Relaxed surfaces of MnFe3N (Pm-3m)

Miller indices refer to the conventional cell with roughly a = 3.8 Å. A slab's termination, or an adsorbate's site, needn't be the most stable one. Unless it was free, the lattice is the bulk crystal's, which may come from another functional.

A (100) slab (9 Fe, 3 Mn and 3 N atoms, net moment 37.1 μB), relaxed in r2SCAN with the first 8 atoms held:
15
Lattice="3.828 0 0 0 3.828 0 0 0 23.85" pbc="T T F"
N 1.914 1.914 5.762
Fe 1.914 0 6.031
Fe 0 1.914 6.031
Fe 1.914 1.914 7.771
Mn 0 0 7.873
Fe 1.914 0 9.718
Fe 0 1.914 9.718
N 1.914 1.914 9.718
Mn 0 0 11.634
Fe 1.914 1.914 11.631
N 1.914 1.914 13.494
Fe 1.914 0 13.62
Fe 0 1.914 13.62
Fe 1.914 1.914 15.47
Mn 0 0 15.579

A (100) slab with N added as an adsorbate (36 Fe, 12 Mn and 13 N atoms, net moment 146.2 μB), relaxed in r2SCAN with the first 32 atoms held:
61
Lattice="7.656 0 0 0 7.656 0 0 0 23.85" pbc="T T F"
N 1.914 1.914 5.762
N 5.742 1.914 5.762
N 1.914 5.742 5.762
N 5.742 5.742 5.762
Fe 1.914 0 6.031
Fe 5.742 0 6.031
Fe 0 1.914 6.031
Fe 3.828 1.914 6.031
Fe 1.914 3.828 6.031
Fe 5.742 3.828 6.031
Fe 0 5.742 6.031
Fe 3.828 5.742 6.031
Fe 1.914 1.914 7.771
Fe 5.742 1.914 7.771
Fe 1.914 5.742 7.771
Fe 5.742 5.742 7.771
Mn 0 0 7.873
Mn 3.828 0 7.873
Mn 0 3.828 7.873
Mn 3.828 3.828 7.873
Fe 1.914 0 9.718
Fe 5.742 0 9.718
Fe 0 1.914 9.718
N 1.914 1.914 9.718
Fe 3.828 1.914 9.718
N 5.742 1.914 9.718
Fe 1.914 3.828 9.718
Fe 5.742 3.828 9.718
Fe 0 5.742 9.718
N 1.914 5.742 9.718
Fe 3.828 5.742 9.718
N 5.742 5.742 9.718
Mn 0 0.012 11.637
Mn 3.828 0.003 11.634
Fe 1.937 1.914 11.639
Fe 5.719 1.914 11.639
Mn 0 3.815 11.637
Mn 3.828 3.824 11.633
Fe 1.913 5.742 11.62
Fe 5.743 5.742 11.62
N 1.924 1.913 13.498
N 5.732 1.913 13.498
N 1.899 5.741 13.474
N 5.757 5.741 13.474
Fe 1.935 0.006 13.608
Fe 5.721 0.006 13.608
Fe 0 1.913 13.611
Fe 1.935 3.819 13.608
Fe 5.721 3.819 13.608
Fe 0 5.74 13.602
Fe 3.828 5.74 13.606
Fe 3.828 1.912 13.704
Fe 1.983 5.738 15.412
Fe 5.673 5.738 15.412
Fe 1.92 1.909 15.518
Fe 5.736 1.909 15.518
Mn 0 3.876 15.51
Mn 0 7.601 15.51
Mn 3.828 3.829 15.605
Mn 3.828 7.648 15.607
N 0 1.91 15.898

A (100) slab (36 Fe, 12 Mn and 12 N atoms, net moment 148.3 μB), relaxed in r2SCAN with the first 32 atoms held:
60
Lattice="7.656 0 0 0 7.656 0 0 0 23.85" pbc="T T F"
N 1.914 1.914 5.762
N 5.742 1.914 5.762
N 1.914 5.742 5.762
N 5.742 5.742 5.762
Fe 1.914 0 6.031
Fe 5.742 0 6.031
Fe 0 1.914 6.031
Fe 3.828 1.914 6.031
Fe 1.914 3.828 6.031
Fe 5.742 3.828 6.031
Fe 0 5.742 6.031
Fe 3.828 5.742 6.031
Fe 1.914 1.914 7.771
Fe 5.742 1.914 7.771
Fe 1.914 5.742 7.771
Fe 5.742 5.742 7.771
Mn 0 0 7.873
Mn 3.828 0 7.873
Mn 0 3.828 7.873
Mn 3.828 3.828 7.873
Fe 1.914 0 9.718
Fe 5.742 0 9.718
Fe 0 1.914 9.718
N 1.914 1.914 9.718
Fe 3.828 1.914 9.718
N 5.742 1.914 9.718
Fe 1.914 3.828 9.718
Fe 5.742 3.828 9.718
Fe 0 5.742 9.718
N 1.914 5.742 9.718
Fe 3.828 5.742 9.718
N 5.742 5.742 9.718
Fe 1.949 1.897 11.642
Fe 5.707 1.897 11.642
Mn 0 3.795 11.642
Mn 3.828 3.821 11.634
Fe 1.88 5.726 11.642
Fe 5.776 5.726 11.642
Mn 0 7.648 11.632
Mn 3.828 7.623 11.642
N 1.91 1.866 13.506
N 5.746 1.866 13.506
N 1.918 5.694 13.507
N 5.738 5.694 13.507
Fe 0 1.822 13.584
Fe 3.828 5.654 13.587
Fe 3.828 1.871 13.653
Fe 1.897 3.776 13.663
Fe 5.759 3.776 13.663
Fe 0 5.695 13.654
Fe 1.931 7.604 13.664
Fe 5.725 7.604 13.664
Fe 2.169 1.724 15.467
Fe 5.487 1.724 15.467
Fe 1.66 5.549 15.467
Fe 5.996 5.549 15.467
Mn 0 0.067 15.584
Mn 0 3.465 15.604
Mn 3.828 3.898 15.586
Mn 3.828 7.296 15.607

A (100) slab with O added as an adsorbate (36 Fe, 12 Mn, 12 N and 1 O atoms, net moment 148 μB), relaxed in r2SCAN with the first 32 atoms held:
61
Lattice="7.656 0 0 0 7.656 0 0 0 23.85" pbc="T T F"
N 1.914 1.914 5.762
N 5.742 1.914 5.762
N 1.914 5.742 5.762
N 5.742 5.742 5.762
Fe 1.914 0 6.031
Fe 5.742 0 6.031
Fe 0 1.914 6.031
Fe 3.828 1.914 6.031
Fe 1.914 3.828 6.031
Fe 5.742 3.828 6.031
Fe 0 5.742 6.031
Fe 3.828 5.742 6.031
Fe 1.914 1.914 7.771
Fe 5.742 1.914 7.771
Fe 1.914 5.742 7.771
Fe 5.742 5.742 7.771
Mn 0 0 7.873
Mn 3.828 0 7.873
Mn 0 3.828 7.873
Mn 3.828 3.828 7.873
Fe 1.914 0 9.718
Fe 5.742 0 9.718
Fe 0 1.914 9.718
N 1.914 1.914 9.718
Fe 3.828 1.914 9.718
N 5.742 1.914 9.718
Fe 1.914 3.828 9.718
Fe 5.742 3.828 9.718
Fe 0 5.742 9.718
N 1.914 5.742 9.718
Fe 3.828 5.742 9.718
N 5.742 5.742 9.718
Fe 1.965 1.914 11.634
Fe 5.691 1.914 11.634
Mn 0 3.838 11.621
Mn 3.828 3.839 11.636
Fe 1.917 5.742 11.622
Fe 5.739 5.742 11.622
Mn 0 7.646 11.621
Mn 3.828 7.645 11.636
Fe 0 1.914 13.424
N 1.909 1.914 13.519
N 5.747 1.914 13.519
N 1.91 5.742 13.478
N 5.746 5.742 13.478
Fe 1.94 0.015 13.618
Fe 5.716 0.015 13.618
Fe 1.94 3.813 13.618
Fe 5.716 3.813 13.618
Fe 0 5.742 13.602
Fe 3.828 5.742 13.613
Fe 3.828 1.914 13.667
Fe 1.911 5.741 15.423
Fe 5.745 5.741 15.423
Mn 0 3.84 15.501
Mn 0 7.643 15.5
Fe 1.991 1.913 15.567
Fe 5.665 1.913 15.567
Mn 3.828 3.863 15.597
Mn 3.828 7.62 15.598
O 0 1.913 16.132

A (100) slab (36 Fe, 12 Mn and 12 N atoms, net moment 148.3 μB), relaxed in r2SCAN with the first 32 atoms held:
60
Lattice="7.656 0 0 0 7.656 0 0 0 23.85" pbc="T T F"
N 1.914 1.914 5.762
N 5.742 1.914 5.762
N 1.914 5.742 5.762
N 5.742 5.742 5.762
Fe 1.914 0 6.031
Fe 5.742 0 6.031
Fe 0 1.914 6.031
Fe 3.828 1.914 6.031
Fe 1.914 3.828 6.031
Fe 5.742 3.828 6.031
Fe 0 5.742 6.031
Fe 3.828 5.742 6.031
Fe 1.914 1.914 7.771
Fe 5.742 1.914 7.771
Fe 1.914 5.742 7.771
Fe 5.742 5.742 7.771
Mn 0 0 7.873
Mn 3.828 0 7.873
Mn 0 3.828 7.873
Mn 3.828 3.828 7.873
Fe 1.914 0 9.718
Fe 5.742 0 9.718
Fe 0 1.914 9.718
N 1.914 1.914 9.718
Fe 3.828 1.914 9.718
N 5.742 1.914 9.718
Fe 1.914 3.828 9.718
Fe 5.742 3.828 9.718
Fe 0 5.742 9.718
N 1.914 5.742 9.718
Fe 3.828 5.742 9.718
N 5.742 5.742 9.718
Mn 0 0.015 11.637
Fe 1.955 1.914 11.64
Fe 5.701 1.914 11.64
Mn 0 3.813 11.637
Mn 3.828 3.843 11.636
Fe 1.876 5.742 11.641
Fe 5.78 5.742 11.641
Mn 3.828 7.641 11.636
N 1.91 1.914 13.503
N 5.746 1.914 13.503
N 1.918 5.742 13.504
N 5.738 5.742 13.504
Fe 0 1.914 13.575
Fe 3.828 1.914 13.649
Fe 0 5.742 13.647
Fe 3.828 5.742 13.583
Fe 1.917 3.83 13.671
Fe 5.739 3.83 13.671
Fe 1.917 7.654 13.67
Fe 5.739 7.654 13.67
Fe 2.181 1.913 15.466
Fe 5.475 1.913 15.466
Fe 1.641 5.741 15.468
Fe 6.015 5.741 15.468
Mn 0 0.227 15.592
Mn 0 3.6 15.593
Mn 3.828 4.052 15.597
Mn 3.828 7.431 15.597
